Relaxed structures: AlP

In AlP, one Al atom in 18 was replaced by In or Hg. All runs used one cell of 36 atoms, in which the atoms and the lattice relaxed.

In substituting for Al in AlP (P63/mmc), 1 in 18, relaxed in r2SCAN (VASP):
{"group": "R-3m", "cell": {"a": 10.829, "c": 17.279}, "sites": [["Al", "3b", 0, 0, 0.5], ["Al", "6c", 0, 0, 0.1699], ["Al", "6c", 0, 0, 0.3337], ["Al", "18f", 0, 0.3349, 0], ["Al", "18g", 0, 0.3325, 0.5], ["In", "3a", 0, 0, 0], ["P", "18h", 0.1042, 0.5521, 0.7549], ["P", "18h", 0.1092, 0.5546, 0.4157], ["P", "18h", 0.1106, 0.2212, 0.4159]]}

In substituting for Al in AlP (P63/mmc), 1 in 18, relaxed in PBEsol (VASP):
{"group": "R-3m", "cell": {"a": 10.768, "c": 17.417}, "sites": [["Al", "3b", 0, 0, 0.5], ["Al", "6c", 0, 0, 0.1693], ["Al", "6c", 0, 0, 0.3333], ["Al", "18f", 0, 0.3346, 0], ["Al", "18g", 0, 0.3329, 0.5], ["In", "3a", 0, 0, 0], ["P", "18h", 0.104, 0.552, 0.7543], ["P", "18h", 0.1096, 0.5548, 0.416], ["P", "18h", 0.1106, 0.2211, 0.416]]}

Hg substituting for Al in AlP (P63/mmc), 1 in 18, relaxed in r2SCAN (VASP):
{"group": "R-3m", "cell": {"a": 10.828, "c": 17.296}, "sites": [["Al", "3b", 0, 0, 0.5], ["Al", "6c", 0, 0, 0.1676], ["Al", "6c", 0, 0, 0.3323], ["Al", "18f", 0, 0.3342, 0], ["Al", "18g", 0, 0.3324, 0.5], ["Hg", "3a", 0, 0, 0], ["P", "18h", 0.1019, 0.551, 0.7553], ["P", "18h", 0.1092, 0.5546, 0.4161], ["P", "18h", 0.1101, 0.2203, 0.4155]]}

Hg substituting for Al in AlP (P63/mmc), 1 in 18, relaxed in PBEsol (VASP):
{"group": "R-3m", "cell": {"a": 10.77, "c": 17.413}, "sites": [["Al", "3b", 0, 0, 0.5], ["Al", "6c", 0, 0, 0.1675], ["Al", "6c", 0, 0, 0.3323], ["Al", "18f", 0, 0.3342, 0], ["Al", "18g", 0, 0.3329, 0.5], ["Hg", "3a", 0, 0, 0], ["P", "18h", 0.1021, 0.5511, 0.7543], ["P", "18h", 0.1096, 0.5548, 0.4165], ["P", "18h", 0.1102, 0.2204, 0.4157]]}
